Relaxed surfaces of AuTiMo2 (P42/mmc)

Miller indices refer to the conventional cell with roughly a = 5.0 Å, c = 5.0 Å. A slab's termination, or an adsorbate's site, needn't be the most stable one. Unless it was free, the lattice is the bulk crystal's, which may come from another functional.

A (001) slab (6 Au, 12 Mo and 6 Ti atoms), relaxed in r2SCAN with the first 8 atoms held:
24
Lattice="5.0304 0 0 0 5.0304 0 0 0 28.613" pbc="T T F"
Au 2.515 0 12.409
Mo 1.243 2.515 12.409
Mo 3.787 2.515 12.409
Ti 0 0 13.674
Mo 2.515 1.243 14.939
Au 0 2.515 14.939
Mo 2.515 3.787 14.939
Ti 0 0 16.204
Au 2.515 0 7.217
Mo 1.195 2.515 7.538
Mo 3.836 2.515 7.538
Ti 0 0 8.375
Mo 2.515 1.227 9.842
Mo 2.515 3.804 9.842
Au 0 2.515 9.955
Ti 0 0 11.139
Au 2.515 0 17.401
Mo 1.216 2.515 17.552
Mo 3.814 2.515 17.552
Ti 0 0 18.749
Mo 2.515 1.22 19.867
Mo 2.515 3.811 19.867
Au 0 2.515 20.254
Ti 0 0 21.175

A (001) slab (12 Au, 24 Mo and 12 Ti atoms), relaxed in r2SCAN:
48
Lattice="7.114 0 0 0 7.114 0 0 0 29.8778" pbc="T T F"
Ti 0 0 7.424
Au 1.768 1.768 8.43
Au 5.346 5.346 8.43
Mo 4.512 0.911 8.778
Mo 6.203 2.602 8.778
Mo 0.911 4.512 8.778
Mo 2.602 6.203 8.778
Ti 3.557 3.557 9.634
Ti 0 0 9.864
Mo 2.655 0.922 11.038
Mo 0.922 2.655 11.038
Mo 6.192 4.459 11.038
Mo 4.459 6.192 11.038
Au 5.327 1.787 11.262
Au 1.787 5.327 11.262
Ti 0 0 12.392
Ti 3.557 3.557 12.397
Au 1.78 1.78 13.576
Au 5.334 5.334 13.576
Mo 4.449 0.893 13.761
Mo 6.221 2.665 13.761
Mo 0.893 4.449 13.761
Mo 2.665 6.221 13.761
Ti 0 0 14.927
Ti 3.557 3.557 14.951
Mo 2.664 0.892 16.117
Mo 0.892 2.664 16.117
Mo 6.222 4.45 16.117
Mo 4.45 6.222 16.117
Au 5.337 1.777 16.302
Au 1.777 5.337 16.302
Ti 0 0 17.481
Ti 3.557 3.557 17.486
Au 1.77 1.77 18.616
Au 5.344 5.344 18.616
Mo 4.479 0.902 18.839
Mo 6.212 2.635 18.839
Mo 0.902 4.479 18.839
Mo 2.635 6.212 18.839
Ti 3.557 3.557 20.013
Ti 0 0 20.243
Mo 2.646 0.955 21.1
Mo 0.955 2.646 21.1
Mo 6.159 4.468 21.1
Mo 4.468 6.159 21.1
Au 5.325 1.789 21.448
Au 1.789 5.325 21.448
Ti 3.557 3.557 22.454

A (112) slab (12 Au, 24 Mo and 12 Ti atoms), relaxed in r2SCAN:
48
Lattice="7.114 0 0 0 8.7296 0 0 0 26.0261" pbc="T T F"
Mo 2.797 0.662 7.71
Mo 0.76 5.026 7.71
Ti 0.04 1.902 7.817
Au 5.256 4.17 7.759
Ti 3.517 6.267 7.817
Au 5.415 8.534 7.759
Mo 2.495 3.702 8.48
Mo 1.062 8.066 8.48
Mo 4.451 2.106 9.338
Mo 6.22 6.47 9.338
Ti 7.083 3.663 9.863
Ti 3.588 8.028 9.863
Au 1.751 1.534 10.03
Au 1.806 5.898 10.03
Mo 6.189 0.763 10.392
Mo 4.482 5.128 10.392
Mo 2.648 3.688 11.522
Mo 0.909 8.053 11.522
Au 5.312 2.92 11.939
Au 5.359 7.285 11.939
Ti 3.556 0.766 11.987
Ti 0.001 5.131 11.987
Mo 0.88 2.269 12.544
Mo 2.677 6.634 12.544
Mo 6.234 0.73 13.482
Mo 4.437 5.095 13.482
Ti 3.558 2.233 14.039
Ti 7.113 6.597 14.039
Au 1.802 0.079 14.087
Au 1.755 4.444 14.087
Mo 6.205 3.676 14.505
Mo 4.466 8.041 14.505
Mo 0.925 2.236 15.634
Mo 2.632 6.601 15.634
Au 5.363 1.465 15.996
Au 5.308 5.83 15.996
Ti 3.526 3.7 16.163
Ti 0.031 8.065 16.163
Mo 2.663 0.893 16.688
Mo 0.894 5.258 16.688
Mo 6.052 3.662 17.546
Mo 4.619 8.027 17.546
Ti 7.074 1.097 18.209
Ti 3.597 5.461 18.209
Mo 4.317 2.337 18.316
Au 1.699 3.194 18.267
Mo 6.354 6.702 18.316
Au 1.858 7.559 18.267

A (102) slab (20 Au, 40 Mo and 20 Ti atoms), relaxed in r2SCAN:
80
Lattice="5.0304 0 0 0 22.5224 0 0 0 25.9998" pbc="T T F"
Au 2.515 22.321 7.51
Au 0 3.159 8.231
Ti 0 0.375 8.334
Mo 2.515 4.377 8.264
Au 0 14.39 8.296
Mo 2.515 15.592 8.301
Ti 0 11.624 8.436
Ti 0 5.997 8.487
Ti 0 17.237 8.5
Mo 1.154 9.079 8.702
Mo 3.877 9.079 8.702
Mo 1.152 20.176 8.652
Mo 3.879 20.176 8.652
Mo 2.515 2.21 9.067
Mo 2.515 13.465 9.205
Au 2.515 6.832 9.36
Au 2.515 17.98 9.434
Mo 2.515 11.188 9.972
Mo 2.515 0.126 10.373
Mo 1.208 4.566 10.64
Mo 3.822 4.566 10.64
Ti 0 1.759 10.664
Ti 0 7.371 10.712
Ti 0 12.987 10.748
Mo 1.226 15.72 10.723
Mo 3.804 15.72 10.723
Ti 0 18.559 10.724
Au 0 21.47 10.74
Au 0 10.244 10.883
Mo 2.515 20.221 11.184
Mo 2.515 9.018 11.345
Au 2.515 2.442 11.894
Au 2.515 13.489 11.975
Mo 2.515 6.684 12.247
Mo 2.515 17.993 12.354
Mo 1.263 0.08 12.898
Mo 3.767 0.08 12.898
Ti 0 2.864 12.98
Au 0 5.656 13
Ti 0 8.449 13.02
Ti 0 14.083 13.04
Au 0 16.918 13
Ti 0 19.752 12.96
Mo 1.263 11.233 13.102
Mo 3.767 11.233 13.102
Mo 2.515 15.842 13.645
Mo 2.515 4.629 13.753
Au 2.515 20.346 14.025
Au 2.515 8.871 14.106
Mo 2.515 2.295 14.655
Mo 2.515 13.615 14.816
Au 0 1.069 15.117
Ti 0 3.942 15.288
Ti 0 9.554 15.336
Au 0 12.365 15.26
Ti 0 15.276 15.276
Mo 1.226 18.115 15.276
Mo 3.804 18.115 15.276
Ti 0 20.848 15.252
Mo 1.208 6.747 15.36
Mo 3.822 6.747 15.36
Mo 2.515 11.187 15.627
Mo 2.515 0.125 16.027
Au 2.515 4.481 16.64
Au 2.515 15.855 16.566
Mo 2.515 20.37 16.795
Mo 2.515 9.103 16.933
Mo 1.154 2.234 17.298
Mo 3.877 2.234 17.298
Mo 1.152 13.659 17.348
Mo 3.879 13.659 17.348
Ti 0 5.316 17.513
Ti 0 16.599 17.499
Ti 0 22.212 17.564
Mo 2.515 6.936 17.736
Ti 0 10.938 17.665
Mo 2.515 18.243 17.699
Au 0 19.446 17.704
Au 0 8.154 17.769
Au 2.515 11.514 18.49

A (100) slab (6 Au, 12 Mo and 6 Ti atoms), relaxed in r2SCAN with the first 8 atoms held:
24
Lattice="5.0593 0 0 0 5.0304 0 0 0 28.5188" pbc="T T F"
Au 2.53 0 12.38
Mo 0 1.243 12.38
Mo 0 3.787 12.38
Mo 2.53 2.515 13.653
Ti 1.265 0 14.896
Ti 3.794 0 14.896
Au 0 2.515 14.896
Mo 2.53 2.515 16.138
Au 2.53 0 7.311
Mo 0 1.345 7.516
Mo 0 3.685 7.516
Mo 2.53 2.515 8.615
Ti 1.256 0 9.824
Ti 3.803 0 9.824
Au 0 2.515 9.941
Mo 2.53 2.515 11.082
Au 2.53 0 17.389
Mo 0 1.229 17.441
Mo 0 3.802 17.441
Mo 2.53 2.515 18.713
Ti 1.3 0 19.875
Ti 3.759 0 19.875
Au 0 2.515 20.14
Mo 2.53 2.515 21.005

A (101) slab (12 Au, 24 Mo and 12 Ti atoms), relaxed in r2SCAN:
48
Lattice="7.1345 0 0 0 10.0607 0 0 0 25.4015" pbc="T T F"
Au 0.013 7.423 7.479
Au 3.45 9.947 7.592
Ti 0.593 4.819 8.182
Ti 0.638 0.099 8.279
Mo 2.736 2.586 8.287
Mo 2.789 7.268 8.393
Mo 5.324 1.268 9.237
Mo 5.24 6.252 9.209
Mo 5.319 3.728 9.263
Mo 5.436 8.797 9.303
Mo 0.896 2.513 9.705
Ti 2.693 5.083 9.834
Mo 1.03 7.621 10.017
Ti 2.585 0.016 10.052
Au 3.461 2.536 10.919
Au 0.091 5.057 10.863
Au 0.032 0.079 11.002
Au 3.614 7.605 11.004
Mo 6.15 2.584 11.744
Ti 4.465 0.043 11.797
Ti 4.519 5.065 11.755
Mo 6.266 7.555 11.827
Mo 1.782 6.316 12.618
Mo 1.824 3.846 12.697
Mo 1.805 8.876 12.704
Mo 1.847 1.286 12.784
Ti 6.244 0.034 13.646
Mo 4.497 2.524 13.575
Ti 6.298 5.074 13.604
Mo 4.613 7.615 13.658
Au 0.015 2.574 14.397
Au 3.597 5.11 14.4
Au 3.538 0.027 14.538
Au 0.168 7.566 14.482
Ti 1.044 5.046 15.349
Mo 2.598 2.59 15.385
Ti 0.936 0.053 15.567
Mo 2.733 7.544 15.696
Mo 5.327 3.767 16.098
Mo 5.444 8.758 16.138
Mo 5.523 1.222 16.193
Mo 5.439 6.298 16.165
Mo 0.839 2.238 17.008
Ti 2.99 5.129 17.123
Mo 0.893 7.616 17.115
Ti 3.035 9.849 17.22
Au 0.178 4.917 17.809
Au 3.616 2.393 17.922

A (111) slab (16 Au, 32 Mo and 16 Ti atoms), relaxed in r2SCAN:
64
Lattice="7.1345 0 0 -0.0409 12.3336 0 0 0 26.3392" pbc="T T F"
Au 1.882 1.202 7.492
Ti 4.747 1.538 8.216
Ti 1.235 7.751 8.227
Mo 7.06 3.241 8.304
Mo 3.431 9.432 8.327
Mo 4.357 4.575 8.406
Mo 0.761 10.71 8.402
Au 1.744 5.21 8.693
Au 5.308 11.32 8.678
Mo 3.591 7.353 9.449
Mo 7.067 1.147 9.488
Ti 2.744 2.644 9.541
Mo 6.138 5.627 9.498
Ti 6.231 8.714 9.494
Mo 2.585 11.752 9.521
Au 5.347 3.1 10.418
Au 1.741 9.242 10.444
Ti 0.887 3.674 10.932
Ti 4.44 9.832 10.944
Mo 4.406 0.539 10.959
Mo 3.531 5.146 10.957
Mo 0.822 6.699 10.968
Mo 7.085 11.287 10.955
Au 1.722 1.067 11.683
Au 5.282 7.224 11.721
Ti 6.216 4.675 12.445
Ti 2.623 10.857 12.444
Mo 6.196 1.538 12.473
Mo 3.507 3.136 12.47
Mo 2.621 7.682 12.473
Mo 7.022 9.307 12.479
Au 1.735 5.146 13.17
Au 5.277 11.338 13.17
Mo 3.546 1.015 13.869
Mo 0.857 2.612 13.866
Ti 4.389 5.627 13.895
Mo -0.01 7.177 13.861
Mo 4.39 8.802 13.866
Ti 0.796 11.809 13.895
Au 1.73 9.26 14.618
Au 5.331 3.084 14.656
Ti 6.166 0.476 15.407
Mo 2.647 3.612 15.381
Mo 7.061 5.197 15.384
Ti 2.572 6.652 15.396
Mo 6.19 9.785 15.371
Mo 3.481 11.338 15.382
Au 1.705 1.05 15.922
Au 5.271 7.242 15.896
Ti 4.308 1.506 16.798
Mo 4.427 4.732 16.818
Ti 0.781 7.77 16.845
Mo 0.874 10.857 16.841
Mo 7.121 3.004 16.851
Mo 3.42 9.131 16.89
Au 5.268 11.274 17.647
Au 1.704 5.164 17.662
Mo 6.25 5.774 17.937
Mo 2.655 11.909 17.933
Mo 7.127 0.909 18.035
Mo 3.581 7.052 18.012
Ti 2.306 2.612 18.123
Ti 5.777 8.733 18.112
Au 5.171 2.949 18.847

A (211) slab (10 Au, 20 Mo and 10 Ti atoms), relaxed in r2SCAN:
40
Lattice="7.1345 0 0 -0.0409 8.7295 0 0 0 23.9621" pbc="T T F"
Au 6.007 5.859 6.91
Mo 0.794 7.924 7.601
Ti 4.15 4.136 7.837
Au 5.234 8.698 7.814
Mo 3.378 6.686 7.963
Mo 6.469 2.563 8.156
Ti 1.163 5.197 8.339
Mo 2.492 0.55 8.414
Mo 4.402 2.064 9.412
Ti 6.2 6.478 9.426
Au 1.788 2.95 9.702
Mo 0.014 0.742 9.825
Mo 3.501 5.186 10.013
Au 1.707 7.299 10.066
Mo 6.185 3.658 10.389
Ti 4.391 8.038 10.443
Mo 0.829 5.098 11.429
Ti 2.635 0.719 11.553
Au 5.32 1.474 11.981
Mo 3.547 3.576 11.998
Au 5.3 5.839 11.981
Mo 7.052 8.102 11.964
Ti 0.871 2.229 12.409
Mo 2.636 6.58 12.533
Ti 6.208 3.64 13.519
Mo 4.415 8.02 13.573
Au 1.758 4.379 13.896
Mo 7.098 6.492 13.949
Mo 3.491 2.207 14.137
Au 1.678 8.728 14.26
Ti 4.399 5.2 14.536
Mo 6.238 0.885 14.55
Mo 1.014 2.398 15.548
Ti 2.302 6.481 15.623
Mo 4.171 0.385 15.806
Mo 0.087 4.992 15.999
Au 5.366 2.98 16.148
Ti 6.449 7.542 16.125
Mo 2.671 3.754 16.361
Au 4.593 5.819 17.053

A (212) slab (28 Au, 56 Mo and 28 Ti atoms), relaxed in r2SCAN:
112
Lattice="11.2612 0 0 -4.5459 13.5254 0 0 0 26.4673" pbc="T T F"
Au 2.489 0.604 7.359
Ti 11.034 0.511 7.508
Au 2.303 10.823 7.551
Mo 5.484 11.521 7.925
Ti 0.818 12.916 8.068
Mo 7.73 4.359 8.287
Au 3.316 4.712 8.267
Mo 3.713 13.437 8.262
Mo 0.972 3.22 8.359
Mo -0.734 10.227 8.401
Mo 5.269 6.712 8.557
Mo -3.536 11.911 8.632
Au 4.504 9.199 8.821
Ti 7.65 9.179 8.847
Au 6.677 2.012 8.897
Mo -1.204 5.24 8.861
Ti 1.728 8.619 8.926
Ti 4.024 2.091 8.991
Ti 9.618 2.238 8.99
Mo 0.974 5.86 9.521
Mo -1.151 12.789 9.551
Au 7.866 6.642 9.68
Mo -1.023 8.278 9.724
Mo 1.155 1.382 9.823
Mo 5.696 4.665 9.794
Mo 3.366 11.647 9.944
Au 5.708 13.176 10.072
Mo 3.306 6.786 10.161
Mo 1.065 13.499 10.528
Ti 0.624 10.628 10.558
Ti 2.71 3.636 10.706
Ti 8.342 3.731 10.666
Ti 6.176 10.529 10.664
Au -2.244 10.579 10.743
Au -0.12 3.691 10.856
Mo 5.591 7.629 11.042
Mo 7.96 0.712 11.16
Mo 3.39 9.556 11.391
Mo 5.582 2.881 11.549
Mo -1.166 6.204 11.463
Au 1.086 7.966 11.51
Au 3.379 1.124 11.63
Mo -3.376 13 11.698
Mo 7.804 8.398 11.911
Mo 10.102 1.484 12.132
Ti 1.621 5.32 12.293
Au 4.433 5.357 12.255
Ti 7.268 5.364 12.306
Ti -0.596 11.996 12.5
Au 2.277 11.956 12.489
Ti 5.059 12.014 12.496
Mo -1.138 9.05 12.781
Mo 1.125 2.216 12.863
Mo 5.69 0.88 13.179
Au 7.852 2.661 13.234
Mo 3.282 7.808 13.244
Au 5.579 9.423 13.234
Mo -3.386 11.038 13.223
Mo -1.248 4.441 13.289
Mo 3.318 3.105 13.604
Mo 1.035 9.796 13.687
Ti 6.098 6.833 13.972
Ti 0.493 6.851 13.967
Au 8.881 6.891 13.979
Ti 2.821 0.001 14.174
Ti 3.89 13.482 14.162
Au 6.725 13.489 14.213
Mo 5.601 3.837 14.336
Mo 3.354 10.448 14.557
Au 1.063 4.197 14.837
Mo 3.273 5.846 14.77
Mo 10.122 2.44 14.918
Au -1.19 10.88 14.958
Mo 1.063 12.642 15.005
Mo 7.768 9.291 15.076
Mo 7.743 4.609 15.307
Mo 5.567 11.217 15.426
Au 4.562 1.63 15.612
Au 2.141 8.267 15.724
Ti 7.361 1.591 15.801
Ti 1.733 1.685 15.761
Ti 4.982 8.317 15.803
Mo -1.169 5.347 15.939
Ti -0.727 8.218 15.91
Mo -3.41 12.06 16.306
Au 5.45 5.67 16.396
Mo 7.792 7.2 16.523
Mo 3.288 3.939 16.645
Mo 10.007 0.657 16.673
Mo 0.92 10.569 16.743
Au 3.292 12.205 16.788
Mo 1.048 6.058 16.917
Mo -1.077 12.987 16.946
Ti 6.086 3.083 17.477
Ti 0.418 3.231 17.477
Ti -1.832 10.228 17.542
Mo 5.647 0.081 17.606
Au 9.026 3.309 17.571
Au 6.654 9.648 17.646
Ti 3.507 9.668 17.62
Mo 3.433 6.935 17.836
Mo 5.888 12.135 17.91
Mo 3.47 2.101 18.108
Mo 0.631 8.619 18.066
Au 1.126 0.609 18.201
Mo 7.974 0.962 18.181
Mo 7.444 5.409 18.206
Ti -0.921 5.931 18.4
Mo 5.674 7.326 18.543
Au -2.406 8.023 18.917
Ti 4.669 4.81 18.959
Au 1.953 4.717 19.109

A (201) slab (20 Au, 40 Mo and 20 Ti atoms), relaxed in r2SCAN:
80
Lattice="5.0304 0 0 0 22.5999 0 0 0 25.9611" pbc="T T F"
Au 0 1.288 7.4
Ti 0 19.141 8.027
Ti 0 7.858 8.061
Au 2.515 9.16 8.324
Au 2.515 20.448 8.336
Mo 2.515 0.764 8.568
Mo 1.386 3.414 8.598
Mo 3.644 3.414 8.598
Mo 2.515 12.059 8.623
Mo 2.515 6.423 8.736
Mo 1.381 14.661 8.713
Mo 3.649 14.661 8.713
Mo 2.515 17.744 8.752
Ti 0 10.203 8.996
Ti 0 21.506 8.961
Au 0 5.595 9.47
Au 0 16.888 9.468
Ti 0 1.14 10.138
Ti 0 12.447 10.062
Mo 2.515 10.732 10.639
Mo 2.515 22.094 10.63
Mo 1.225 7.95 10.673
Mo 3.805 7.95 10.673
Mo 1.24 19.226 10.66
Mo 3.791 19.226 10.66
Au 2.515 2.313 10.82
Mo 2.515 5.102 10.771
Mo 2.515 16.336 10.768
Au 2.515 13.532 10.898
Ti 0 3.432 11.311
Ti 0 14.692 11.37
Au 0 10.23 11.817
Au 0 21.467 11.775
Ti 0 5.731 12.346
Ti 0 17.034 12.331
Mo 1.201 1.164 12.926
Mo 3.829 1.164 12.926
Mo 2.515 9.626 12.892
Mo 2.515 20.922 12.868
Au 2.515 6.821 12.981
Mo 1.201 12.478 13.035
Mo 3.829 12.478 13.035
Au 2.515 18.121 12.981
Mo 2.515 4.017 13.069
Mo 2.515 15.32 13.093
Ti 0 7.912 13.615
Ti 0 19.209 13.63
Au 0 3.413 14.144
Au 0 14.776 14.186
Ti 0 21.55 14.591
Ti 0 10.21 14.65
Au 2.515 0.111 15.064
Au 2.515 11.33 15.141
Mo 2.515 8.541 15.19
Mo 2.515 19.907 15.193
Mo 2.515 2.91 15.322
Mo 1.225 5.693 15.288
Mo 3.805 5.693 15.288
Mo 2.515 14.148 15.331
Mo 1.24 17.016 15.301
Mo 3.791 17.016 15.301
Ti 0 12.503 15.823
Ti 0 1.196 15.899
Au 0 8.048 16.491
Au 0 19.355 16.494
Ti 0 3.439 16.965
Ti 0 14.737 17
Mo 2.515 7.22 17.225
Mo 2.515 18.499 17.209
Mo 1.381 21.582 17.248
Mo 3.649 21.582 17.248
Mo 2.515 1.584 17.338
Mo 1.386 10.229 17.363
Mo 3.644 10.229 17.363
Mo 2.515 12.878 17.393
Au 2.515 4.483 17.637
Au 2.515 15.795 17.625
Ti 0 5.784 17.901
Ti 0 17.101 17.934
Au 0 12.355 18.561
